Relaxed structures from a DFT study of interstitial H in amorphous In-Ga-Zn oxide (In:Ga:Zn = 1:3:2)

They can include metastable forms and reference structures, such as a clean host or a free molecule. Learned potentials proposed many of the starting structures, and made any amorphous part.

A periodic cell (Ga36HIn12O96Zn24, charge +1), relaxed in HSE06:
169
Lattice="12.777 0 0 0 12.777 0 0 0 12.777" pbc="T T T"
O 7.416 0.824 0.003
O 10.285 9.089 0.026
Ga 6.794 2.568 0.327
O 2.749 7.167 0.278
O 0.543 9.513 0.276
O 8.776 11.303 0.313
O 10.2 1.256 0.351
O 0.527 12.711 0.525
O 5.166 8.306 0.708
Ga 2.411 5.186 0.782
O 3.648 0.861 1.006
O 1.471 3.108 1.1
H 9.742 1.296 1.222
O 9.808 6.341 1.243
O 3.186 10.075 1.159
Zn 1.385 10.993 1.168
Ga 7.385 12.202 1.211
Zn 8.287 5.113 1.336
O 5.798 11.34 1.286
In 11.767 5.743 1.396
Zn 1.776 1.078 1.605
Ga 6.82 7.853 1.572
Ga 3.512 8.348 1.592
O 6.65 6.015 1.666
Zn 4.249 2.749 1.805
O 3.822 4.695 1.816
Zn 11.752 0.431 1.928
O 1.021 5.713 1.934
In 9.818 9.88 1.909
O 6.211 2.52 2.067
O 11.305 11.365 2.244
In 4.067 11.851 2.331
O 8.07 8.95 2.52
O 11.546 4.006 2.622
Ga 0.511 3.409 2.66
O 8.642 3.784 2.682
O 1.988 12.052 2.823
O 0.327 1.545 2.93
O 8.043 11.979 2.9
O 10.193 1.251 2.966
In 5.045 5.865 3.1
O 3.322 7.423 3.127
O 11.256 8.944 3.241
Ga 10.158 3.02 3.331
Ga 7.089 3.219 3.508
O 6.03 7.82 3.499
O 3.403 2.37 3.641
O 5.261 0 3.794
O 3.851 10.327 3.807
Ga 11.85 10.609 3.831
In 1.558 6.369 3.976
O 12.192 6.449 4.139
Ga 6.7 11.769 4.135
O 1.132 4.158 4.202
Zn 9.387 12.765 4.176
O 6.04 4.492 4.285
Zn 4.51 8.678 4.374
Ga 7.566 8.655 4.362
Zn 1.075 0.831 4.502
Ga 2.368 11.064 4.532
Ga 2.875 3.741 4.699
Ga 10.878 7.857 4.711
O 0.655 10.375 4.671
Zn 4.249 1.172 4.926
O 7.82 2.285 4.908
O 3.501 5.449 4.902
O 9.282 8.966 5
O 10.671 11.517 5.007
O 10.399 3.518 5.121
O 6.625 10.177 5.094
Ga 11.516 5.062 5.198
O 2.563 0.028 5.418
O 10.107 6.287 5.403
O 7.698 12.503 5.556
O 1.648 7.345 5.821
O 12.629 1.345 5.948
O 7.34 7.425 5.931
Ga 8.866 3.238 6.134
Zn 6.124 4.652 6.162
O 4.563 8.137 6.236
Zn 0.806 9.055 6.185
Ga 10.094 10.211 6.201
O 5.361 2.159 6.271
O 11.468 8.843 6.304
O 2.466 3.112 6.395
O 2.678 10.439 6.355
Ga 6.958 1.209 6.505
Ga 8.773 6.453 6.622
Ga 0.663 2.838 6.717
O 12.474 4.428 6.659
O 8.026 4.763 6.683
Ga 7.019 11.079 6.819
In 3.273 6.473 6.866
Ga 6.189 8.102 7.13
Ga 11.933 0.279 7.307
Ga 2.426 12.125 7.251
O 8.356 2.011 7.416
O 8.658 10.454 7.368
Zn 3.99 2.631 7.54
Ga 3.839 9.548 7.478
O 5.049 5.385 7.573
O 6.355 12.58 7.738
O 5.814 9.865 7.761
O 11.069 11.412 7.787
O 0.701 12.165 7.869
O 3.298 0.793 8.067
O 9.527 7.192 8.08
Zn 11.238 8.074 8.199
O 0.712 9.231 8.154
Zn 0.256 5.178 8.31
O 10.917 1.366 8.384
O 3.177 8.116 8.397
O 0.663 2.366 8.5
O 2.071 5.815 8.589
O 3.482 11.037 8.684
Ga 12.613 10.714 8.785
O 6.469 7.564 8.859
Zn 4.79 12.538 8.854
Ga 1.443 7.678 9.011
Zn 9.046 1.484 9.115
Ga 5.812 5.861 9.222
O 12.445 6.879 9.154
In 9.479 10.809 9.247
Zn 2.224 1.73 9.391
Ga 11.777 2.527 9.485
O 3.826 3.176 9.459
Zn 8.446 7.255 9.666
O 11.218 9.635 9.692
O 7.465 5.318 9.8
Zn 6.214 9.468 9.776
O 12.376 4.222 9.909
Zn 3.013 4.947 10.105
O 8.272 9.314 10.064
O 6.966 2.374 10.151
O 9.732 3.012 10.278
O 8.816 12.622 10.311
In 2.627 10.194 10.382
O 0.676 11.244 10.465
O 4.892 0.694 10.643
Ga 5.183 2.583 10.563
Ga 8.059 3.82 10.571
O 4.637 5.862 10.605
O 1.588 8.411 10.719
O 4.492 9.089 10.835
In 11.589 5.847 10.875
Zn 6.843 0.118 10.972
O 9.714 6.6 11.04
O 12.188 1.717 11.125
O 6.465 10.976 11.2
O 1.965 1.299 11.252
Ga 0.19 0.041 11.485
O 11.234 11.889 11.557
Zn 4.454 7.354 11.734
In 11.831 9.901 11.691
O 2.006 4.766 11.781
O 3.303 11.518 11.811
In 0.642 3.223 11.938
Zn 8.009 9.857 11.913
Ga 3.512 0.532 11.954
Ga 9.638 12.599 12.035
Zn 10.181 3.046 12.23
O 5.163 2.917 12.342
Ga 1.156 7.888 12.431
O 8.182 3.717 12.509
O 11.613 4.292 12.531
O 12.399 6.928 12.452
In 4.917 10.31 12.492
Ga 9.441 7.456 12.614
O 7.716 8.098 12.687

A periodic cell (Ga36HIn12O96Zn24, charge +1), relaxed in r2SCAN:
169
Lattice="12.777 0 0 0 12.777 0 0 0 12.777" pbc="T T T"
O 10.362 1.193 0.241
Ga 6.839 2.539 0.288
O 2.789 7.211 0.293
O 0.524 9.491 0.32
O 8.741 11.28 0.415
O 0.475 12.679 0.46
Ga 2.373 5.171 0.822
O 5.173 8.369 0.752
O 3.596 0.92 1.069
O 1.455 3.244 1.109
O 9.786 6.345 1.239
O 3.172 10.143 1.167
Zn 1.367 11.01 1.154
Zn 8.265 5.121 1.271
O 5.783 11.433 1.324
Ga 7.393 12.265 1.287
In 11.753 5.745 1.36
Zn 1.704 1.113 1.505
Ga 6.811 7.861 1.604
Ga 3.507 8.408 1.614
Zn 11.569 0.584 1.7
O 6.637 6.013 1.712
Zn 4.269 2.78 1.809
O 3.801 4.717 1.868
O 1.002 5.907 1.9
In 9.837 9.83 1.873
O 6.238 2.462 2.033
O 11.123 11.488 2.388
In 4.033 11.932 2.359
O 8.059 8.978 2.535
Ga 0.475 3.407 2.682
O 8.647 3.876 2.696
O 0.321 1.559 2.823
O 11.542 4.115 2.752
O 1.916 12.059 2.864
O 7.981 12.15 3.038
O 10.344 1.327 3.075
In 5.031 5.899 3.164
O 3.313 7.498 3.162
O 11.288 8.953 3.221
Ga 10.133 3.056 3.354
Ga 7.074 3.288 3.406
O 6.031 7.851 3.54
O 3.468 2.403 3.658
O 5.21 0.099 3.818
O 3.896 10.38 3.823
Ga 11.899 10.597 3.842
Zn 9.748 12.499 3.782
In 1.543 6.438 3.969
O 1.171 4.219 4.158
O 12.197 6.516 4.214
O 6.003 4.423 4.309
Ga 6.621 11.857 4.25
Zn 1.075 0.761 4.368
Zn 4.507 8.714 4.402
Ga 7.572 8.716 4.388
Ga 2.391 11.067 4.564
Ga 2.907 3.797 4.655
Ga 10.863 7.882 4.723
O 0.699 10.304 4.67
O 7.924 2.293 4.778
H 7.743 1.345 4.938
O 3.549 5.495 4.903
Zn 4.236 1.235 5.005
O 9.307 9.055 4.989
O 10.791 11.532 5.103
O 10.357 3.528 5.173
Ga 11.481 5.08 5.176
O 6.67 10.239 5.153
O 10.037 6.295 5.341
O 2.566 0.065 5.426
O 12.655 1.319 5.844
O 7.249 12.687 5.819
O 1.659 7.343 5.858
O 7.349 7.481 5.946
Ga 8.874 3.191 6.207
Zn 6.04 4.478 6.211
Zn 0.788 9.025 6.205
O 4.551 8.166 6.26
O 11.461 8.829 6.34
Ga 10.103 10.233 6.268
O 5.379 2.266 6.44
O 2.481 3.153 6.351
O 2.711 10.475 6.375
Ga 0.672 2.817 6.621
O 12.474 4.413 6.619
O 7.964 4.707 6.641
Ga 8.721 6.403 6.593
In 3.288 6.472 6.891
Ga 6.967 11.124 6.955
Ga 6.719 1.187 7.112
Ga 6.181 8.133 7.146
Ga 11.91 0.242 7.185
Ga 2.415 12.164 7.258
O 8.638 10.52 7.409
O 8.312 2.006 7.491
Ga 3.798 9.548 7.535
Zn 3.892 2.742 7.61
O 5.037 5.36 7.597
O 5.775 9.896 7.807
O 11.049 11.402 7.807
O 0.67 12.151 7.819
O 3.31 0.813 8.106
O 9.493 7.11 8.063
Zn 11.188 8.005 8.191
O 0.775 9.234 8.154
O 6.395 12.533 8.249
O 10.92 1.4 8.252
Zn 0.286 5.143 8.269
O 0.716 2.344 8.406
O 3.194 8.093 8.46
O 2.076 5.801 8.607
Ga 12.604 10.686 8.746
O 3.396 11.029 8.742
O 6.433 7.587 8.879
Ga 1.43 7.661 9.03
O 12.433 6.831 9.12
Zn 4.643 12.476 9.082
Zn 9.137 1.468 9.167
Ga 5.794 5.866 9.243
In 9.489 10.807 9.326
Zn 2.215 1.765 9.43
Ga 11.851 2.485 9.389
O 3.837 3.259 9.488
O 11.213 9.531 9.615
Zn 8.426 7.248 9.657
O 7.468 5.338 9.783
Zn 6.197 9.462 9.828
O 12.453 4.163 9.897
O 6.954 2.43 10.12
O 8.269 9.282 10.099
Zn 3.001 4.996 10.166
O 9.768 3.028 10.264
O 8.809 12.641 10.321
In 2.565 10.191 10.464
O 0.605 11.21 10.454
Ga 5.18 2.643 10.592
Ga 8.098 3.843 10.553
O 4.923 0.746 10.723
O 4.646 5.889 10.653
O 1.472 8.417 10.75
Zn 6.855 0.101 10.882
In 11.585 5.776 10.851
O 4.445 9.122 10.885
O 12.303 1.616 10.972
O 9.698 6.544 11.011
O 6.473 10.964 11.214
O 2.161 1.645 11.32
O 11.064 11.677 11.494
Ga 12.675 12.665 11.483
In 11.85 9.694 11.617
O 1.944 4.89 11.796
Zn 4.463 7.382 11.784
O 3.281 11.617 11.805
In 0.686 3.206 11.883
Ga 3.531 0.638 12.005
Zn 8.009 9.848 11.96
Ga 9.577 12.623 12.106
Zn 10.204 2.927 12.261
O 5.175 2.94 12.384
O 12.322 6.981 12.401
O 8.2 3.728 12.497
O 11.622 4.249 12.526
Ga 1.152 7.836 12.494
In 4.91 10.384 12.522
Ga 9.405 7.412 12.576
O 7.459 0.799 12.737
O 7.683 8.064 12.693
O 10.234 9.058 12.752

A periodic cell (Ga36HIn12O96Zn24, charge +1), relaxed in HSE06:
169
Lattice="12.777 0 0 0 12.777 0 0 0 12.777" pbc="T T T"
O 10.264 9.052 0
O 10.346 1.188 0.246
Ga 6.829 2.537 0.291
O 2.774 7.206 0.283
O 0.52 9.492 0.289
O 8.741 11.277 0.401
O 0.475 12.676 0.469
O 5.178 8.356 0.743
Ga 2.371 5.167 0.823
O 3.604 0.904 1.072
O 1.459 3.234 1.116
Zn 1.38 10.997 1.14
O 9.812 6.328 1.22
O 3.178 10.115 1.161
Zn 8.275 5.123 1.28
In 11.768 5.713 1.332
O 5.776 11.417 1.311
Ga 7.386 12.245 1.274
Zn 1.714 1.078 1.541
Ga 6.816 7.861 1.603
Ga 3.512 8.383 1.6
Zn 11.562 0.577 1.704
O 6.647 6.02 1.722
Zn 4.267 2.78 1.816
O 3.81 4.726 1.853
O 1 5.89 1.905
In 9.835 9.815 1.879
O 6.24 2.49 2.037
O 11.102 11.473 2.392
In 4.037 11.901 2.354
O 8.061 8.979 2.537
Ga 0.485 3.401 2.686
O 8.659 3.874 2.702
O 11.554 4.096 2.718
O 0.334 1.556 2.846
O 1.934 12.046 2.841
O 7.97 12.153 3.021
O 10.36 1.334 3.093
O 3.317 7.471 3.144
In 5.032 5.896 3.151
O 11.277 8.947 3.231
Ga 10.148 3.064 3.354
Ga 7.08 3.306 3.407
O 6.03 7.851 3.536
O 3.481 2.426 3.669
O 5.195 0.065 3.816
O 3.87 10.361 3.817
Zn 9.737 12.505 3.769
Ga 11.875 10.59 3.851
In 1.54 6.425 3.967
O 1.176 4.223 4.155
O 12.202 6.507 4.246
Ga 6.628 11.863 4.243
O 6.021 4.453 4.303
Zn 1.038 0.771 4.41
Zn 4.491 8.697 4.392
Ga 7.563 8.713 4.387
Ga 2.38 11.072 4.555
Ga 2.9 3.8 4.672
Ga 10.863 7.874 4.728
O 0.683 10.331 4.668
O 7.919 2.308 4.78
H 7.746 1.362 4.937
O 3.549 5.49 4.916
Zn 4.233 1.227 4.985
O 9.295 9.026 4.994
O 6.681 10.249 5.147
O 10.757 11.51 5.09
O 10.357 3.542 5.173
Ga 11.481 5.087 5.21
O 2.544 0.061 5.419
O 10.042 6.296 5.359
O 1.678 7.359 5.828
O 7.267 12.694 5.798
O 12.635 1.324 5.887
O 7.339 7.481 5.952
Ga 8.871 3.204 6.202
Zn 6.053 4.534 6.202
Zn 0.784 9.029 6.193
O 4.551 8.175 6.258
O 11.45 8.835 6.335
Ga 10.086 10.22 6.254
O 5.373 2.246 6.43
O 2.465 3.137 6.354
O 2.71 10.487 6.371
O 12.476 4.412 6.635
O 7.976 4.721 6.647
Ga 8.722 6.422 6.598
Ga 0.664 2.818 6.651
In 3.286 6.49 6.884
Ga 6.97 11.128 6.938
Ga 6.727 1.187 7.086
Ga 6.173 8.136 7.146
Ga 11.91 0.255 7.236
Ga 2.404 12.161 7.252
O 8.642 10.536 7.401
O 8.313 2.01 7.477
Ga 3.798 9.557 7.524
Zn 3.891 2.714 7.597
O 5.046 5.398 7.591
O 5.777 9.901 7.795
O 11.051 11.412 7.819
O 0.671 12.154 7.835
O 3.3 0.799 8.1
O 9.494 7.134 8.061
O 0.746 9.231 8.146
Zn 11.197 8.019 8.201
O 6.387 12.532 8.21
O 10.919 1.406 8.293
Zn 0.289 5.154 8.282
O 0.711 2.345 8.43
O 3.181 8.104 8.432
O 2.081 5.816 8.598
O 3.395 11.023 8.741
Ga 12.602 10.691 8.755
O 6.438 7.599 8.877
Ga 1.431 7.672 9.023
O 12.439 6.841 9.129
Zn 4.647 12.476 9.062
Zn 9.12 1.487 9.175
Ga 5.801 5.881 9.24
In 9.487 10.814 9.31
Zn 2.22 1.754 9.435
Ga 11.852 2.493 9.414
O 3.841 3.241 9.479
O 11.211 9.556 9.633
Zn 8.437 7.255 9.659
O 7.465 5.35 9.797
Zn 6.195 9.466 9.82
O 12.433 4.176 9.891
O 6.948 2.445 10.115
O 8.277 9.303 10.095
Zn 3.008 4.987 10.154
O 9.749 3.038 10.275
O 8.809 12.631 10.324
In 2.571 10.204 10.463
O 0.611 11.222 10.456
Ga 5.179 2.625 10.586
Ga 8.083 3.851 10.567
O 4.645 5.892 10.636
O 4.922 0.731 10.718
O 1.504 8.424 10.736
In 11.589 5.779 10.849
Zn 6.852 0.082 10.913
O 4.439 9.125 10.883
O 12.313 1.63 10.995
O 9.721 6.565 11.011
O 6.46 10.949 11.223
O 2.159 1.62 11.325
O 11.082 11.7 11.502
Ga 12.694 12.678 11.491
In 11.836 9.733 11.625
O 1.961 4.858 11.798
Zn 4.444 7.382 11.768
O 3.283 11.608 11.814
In 0.701 3.196 11.903
Ga 3.537 0.629 12.012
Zn 8.002 9.845 11.956
Ga 9.582 12.618 12.104
Zn 10.202 2.922 12.256
O 5.172 2.919 12.374
O 12.35 6.949 12.396
O 8.184 3.725 12.503
O 11.634 4.236 12.51
Ga 1.151 7.845 12.467
In 4.9 10.367 12.521
Ga 9.427 7.417 12.581
O 7.439 0.795 12.748
O 7.709 8.067 12.707

A periodic cell (Ga36HIn12O96Zn24, charge -1), relaxed in r2SCAN:
169
Lattice="12.777 0 0 0 12.777 0 0 0 12.777" pbc="T T T"
O 10.2 9.075 0.06
O 10.358 1.196 0.343
Ga 6.822 2.575 0.328
O 2.773 7.215 0.283
O 0.505 9.497 0.275
O 8.75 11.312 0.344
O 0.645 12.678 0.356
O 5.162 8.374 0.739
Ga 2.397 5.176 0.776
O 3.643 0.95 1.011
O 3.146 10.13 1.036
O 1.512 3.204 1.102
Zn 1.279 10.992 1.171
Ga 7.396 12.25 1.247
O 9.796 6.316 1.284
O 5.793 11.396 1.271
Zn 8.278 5.096 1.392
Zn 1.721 1.043 1.54
In 11.774 5.761 1.468
Ga 6.807 7.863 1.551
Ga 3.489 8.437 1.602
O 6.643 6.021 1.661
Zn 4.22 2.753 1.838
O 3.84 4.701 1.778
Zn 11.426 0.516 1.907
O 1.044 5.82 1.907
In 9.771 9.982 1.952
O 6.196 2.566 2.062
O 11.359 11.37 2.148
In 4.035 11.898 2.278
O 8.029 8.948 2.537
Ga 0.486 3.351 2.653
O 11.519 3.986 2.67
O 1.967 12.027 2.745
O 0.263 1.518 2.783
O 8.621 3.795 2.76
O 8.032 11.949 2.929
In 5.004 5.876 3.08
O 3.299 7.469 3.12
O 10.226 1.216 3.304
O 11.152 9.011 3.269
Ga 10.125 2.99 3.398
Ga 7.047 3.218 3.55
O 5.986 7.791 3.518
O 3.438 2.402 3.647
O 3.84 10.335 3.729
O 5.248 0.006 3.761
Ga 11.921 10.698 3.825
In 1.54 6.401 3.945
O 12.146 6.424 4.01
Ga 6.651 11.728 4.132
O 1.12 4.148 4.178
O 6.044 4.548 4.308
Zn 9.292 12.751 4.348
Zn 0.703 0.629 4.438
Ga 7.489 8.585 4.369
Zn 4.489 8.717 4.371
O 0.779 9.893 4.379
Ga 2.279 10.996 4.436
H 12.586 12.083 4.476
Ga 2.872 3.745 4.706
Ga 10.883 7.832 4.656
Zn 4.119 1.078 4.904
O 3.493 5.47 4.877
O 10.422 11.288 4.928
O 7.753 2.287 4.957
O 9.156 8.683 5.131
O 6.594 10.13 5.096
O 10.369 3.526 5.183
Ga 11.526 5.037 5.165
O 2.436 0.007 5.333
O 10.158 6.269 5.423
O 7.634 12.458 5.578
O 1.519 7.213 5.874
O 12.539 1.44 5.965
O 7.187 7.247 5.986
Zn 6.313 5.148 6.064
Zn 0.782 8.996 6.127
Ga 8.822 3.237 6.18
O 4.467 8.158 6.199
Ga 9.968 10.052 6.171
O 5.244 1.938 6.255
O 11.442 8.818 6.279
O 2.637 10.434 6.298
O 2.478 3.193 6.434
Ga 6.897 1.166 6.513
O 12.506 4.484 6.645
Ga 8.826 6.539 6.623
Ga 0.667 2.875 6.679
O 8.106 4.812 6.758
In 3.217 6.462 6.858
Ga 6.977 10.991 6.854
Ga 6.011 7.876 7.248
Ga 2.396 12.139 7.156
Ga 11.924 0.382 7.377
O 8.282 1.993 7.437
O 8.638 10.41 7.407
Zn 4.001 2.602 7.543
O 5.231 5.842 7.54
Ga 3.799 9.563 7.457
O 5.769 9.77 7.767
O 11.073 11.488 7.845
O 0.698 12.198 7.845
O 6.357 12.504 7.79
O 3.233 0.804 8.071
O 9.551 7.258 8.098
O 0.691 9.209 8.094
Zn 11.292 8.078 8.196
Zn 0.298 5.177 8.314
O 10.815 1.418 8.418
O 0.573 2.321 8.442
O 3.167 8.121 8.4
O 2.117 5.788 8.62
O 3.436 11.053 8.642
Ga 12.612 10.713 8.737
Zn 4.753 12.528 8.836
O 6.529 7.627 9.028
Ga 1.45 7.691 9.03
Zn 8.938 1.551 9.18
O 12.471 6.858 9.176
O 4.239 3.463 9.272
Ga 5.861 5.896 9.348
In 9.53 10.882 9.274
Zn 2.032 1.561 9.351
Ga 11.7 2.564 9.521
O 11.245 9.576 9.645
Zn 8.496 7.34 9.7
Zn 6.242 9.5 9.782
O 12.477 4.202 9.933
O 7.524 5.339 9.853
Zn 3.09 4.919 10.129
O 8.358 9.363 10.102
O 7.187 2.414 10.171
O 8.799 12.669 10.346
Ga 5.368 2.636 10.44
O 9.875 3.077 10.367
In 2.612 10.283 10.419
O 0.656 11.249 10.411
O 5.028 0.759 10.53
Ga 8.21 3.9 10.662
O 4.654 5.919 10.69
O 1.549 8.465 10.723
O 4.44 9.145 10.835
In 11.618 5.792 10.92
Zn 6.871 0.081 10.955
O 12.373 1.633 11.009
O 9.729 6.572 11.061
O 2.336 1.803 11.182
O 6.496 10.949 11.185
O 11.093 11.729 11.47
Ga 12.721 12.664 11.477
In 11.771 9.726 11.67
O 3.399 11.723 11.705
O 1.997 4.885 11.753
Zn 4.42 7.431 11.767
Ga 3.654 0.752 11.921
In 0.755 3.2 11.885
Zn 8.062 9.85 11.947
Ga 9.619 12.666 12.101
O 5.22 2.863 12.249
Zn 10.27 2.953 12.407
Ga 1.165 7.88 12.441
O 12.353 6.987 12.461
In 4.91 10.389 12.464
O 8.239 3.733 12.581
O 11.684 4.271 12.572
Ga 9.417 7.417 12.648
O 7.684 8.059 12.654
O 7.428 0.832 12.774

A periodic cell (Ga36HIn12O96Zn24, charge -1), relaxed in HSE06:
169
Lattice="12.777 0 0 0 12.777 0 0 0 12.777" pbc="T T T"
O 7.419 0.822 0.009
O 10.224 9.063 0.071
O 0.502 9.489 0.249
O 10.35 1.186 0.341
Ga 6.822 2.566 0.334
O 2.764 7.209 0.267
O 8.749 11.302 0.343
O 0.663 12.664 0.351
O 5.168 8.362 0.728
Ga 2.384 5.16 0.782
O 3.643 0.936 1.014
O 3.157 10.103 1.04
O 1.501 3.217 1.103
Zn 1.312 10.978 1.14
Ga 7.389 12.231 1.243
O 9.82 6.301 1.258
O 5.783 11.389 1.26
Zn 8.286 5.096 1.391
In 11.786 5.719 1.413
Ga 6.812 7.865 1.544
Zn 1.723 1.015 1.56
Ga 3.495 8.406 1.584
O 6.653 6.03 1.667
Zn 4.229 2.751 1.84
O 3.839 4.707 1.772
Zn 11.401 0.518 1.925
O 1.034 5.83 1.904
In 9.781 9.95 1.947
O 6.206 2.58 2.067
O 11.315 11.37 2.169
In 4.038 11.871 2.281
O 8.025 8.956 2.528
O 11.523 3.981 2.649
Ga 0.484 3.346 2.656
O 1.981 12.011 2.732
O 0.267 1.519 2.786
O 8.624 3.809 2.772
O 8.009 11.97 2.93
In 5.009 5.875 3.063
O 3.303 7.445 3.103
O 10.223 1.239 3.322
O 11.149 9.008 3.28
Ga 10.128 3.011 3.408
O 5.983 7.795 3.513
Ga 7.049 3.237 3.554
O 3.45 2.419 3.652
O 3.822 10.322 3.733
Ga 11.902 10.702 3.834
O 5.226 12.758 3.764
In 1.54 6.386 3.947
O 12.163 6.418 4.063
Ga 6.648 11.743 4.141
O 1.133 4.154 4.162
O 6.043 4.571 4.299
Zn 9.294 12.743 4.336
Ga 7.475 8.594 4.357
Zn 4.467 8.698 4.363
O 0.761 9.931 4.404
Ga 2.274 11.005 4.436
Zn 0.684 0.638 4.454
H 12.545 12.107 4.464
Ga 2.871 3.751 4.71
Ga 10.894 7.819 4.657
Zn 4.114 1.08 4.895
O 3.487 5.47 4.891
O 10.413 11.281 4.942
O 7.741 2.315 4.967
O 9.144 8.662 5.108
O 6.612 10.145 5.097
O 10.367 3.542 5.191
Ga 11.525 5.046 5.201
O 2.422 0.009 5.326
O 10.155 6.272 5.432
O 7.627 12.473 5.579
O 1.547 7.234 5.852
O 12.537 1.445 5.989
O 7.185 7.255 5.993
Zn 6.323 5.181 6.054
Zn 0.772 8.995 6.125
Ga 9.938 10.021 6.141
Ga 8.816 3.249 6.184
O 4.473 8.168 6.202
O 5.243 1.92 6.261
O 11.422 8.818 6.276
O 2.655 10.454 6.301
O 2.473 3.175 6.426
Ga 6.899 1.172 6.521
Ga 8.824 6.55 6.622
Ga 0.669 2.871 6.698
O 12.523 4.482 6.653
O 8.108 4.825 6.756
In 3.221 6.483 6.854
Ga 6.983 10.999 6.854
Ga 2.391 12.144 7.147
Ga 6.01 7.885 7.248
Ga 11.926 0.392 7.399
O 8.282 2.002 7.437
O 8.648 10.424 7.397
Zn 3.996 2.593 7.538
O 5.228 5.853 7.542
Ga 3.803 9.574 7.455
O 5.774 9.775 7.763
O 0.7 12.201 7.839
O 6.363 12.502 7.793
O 11.081 11.523 7.901
O 3.234 0.791 8.066
O 9.55 7.277 8.088
O 0.67 9.215 8.091
Zn 11.295 8.091 8.205
Zn 0.312 5.182 8.322
O 10.821 1.449 8.416
O 3.155 8.135 8.38
O 0.584 2.328 8.46
O 2.126 5.805 8.611
Ga 12.615 10.727 8.748
O 3.44 11.047 8.651
Zn 4.754 12.528 8.835
O 6.537 7.632 9.022
Ga 1.448 7.703 9.021
Zn 8.945 1.554 9.182
O 12.477 6.864 9.173
O 4.22 3.428 9.284
Ga 5.874 5.906 9.34
In 9.535 10.883 9.265
Zn 2.041 1.547 9.354
Ga 11.705 2.57 9.531
Zn 8.506 7.351 9.693
O 11.248 9.589 9.662
Zn 6.239 9.503 9.778
O 12.458 4.212 9.922
O 7.522 5.333 9.859
Zn 3.099 4.918 10.121
O 8.365 9.381 10.097
O 7.172 2.41 10.173
O 9.859 3.076 10.369
In 2.616 10.285 10.413
O 0.668 11.267 10.406
O 8.809 12.658 10.351
O 5.02 0.743 10.548
Ga 5.355 2.618 10.454
Ga 8.192 3.889 10.667
O 4.662 5.92 10.669
O 1.57 8.469 10.711
O 4.439 9.147 10.836
In 11.617 5.795 10.903
Zn 6.874 0.073 10.971
O 12.375 1.641 11.019
O 9.747 6.59 11.052
O 2.322 1.769 11.192
O 6.486 10.94 11.194
O 11.109 11.736 11.486
Ga 12.732 12.671 11.482
In 11.762 9.746 11.674
O 3.392 11.699 11.718
O 2.01 4.855 11.754
Zn 4.408 7.427 11.75
Ga 3.64 0.726 11.931
In 0.765 3.191 11.891
Zn 8.055 9.85 11.941
Ga 9.624 12.651 12.105
O 5.23 2.863 12.255
Zn 10.266 2.938 12.389
O 12.376 6.957 12.439
Ga 1.165 7.878 12.418
O 11.69 4.256 12.546
In 4.904 10.376 12.464
O 8.231 3.724 12.581
Ga 9.432 7.416 12.642
O 7.705 8.061 12.66
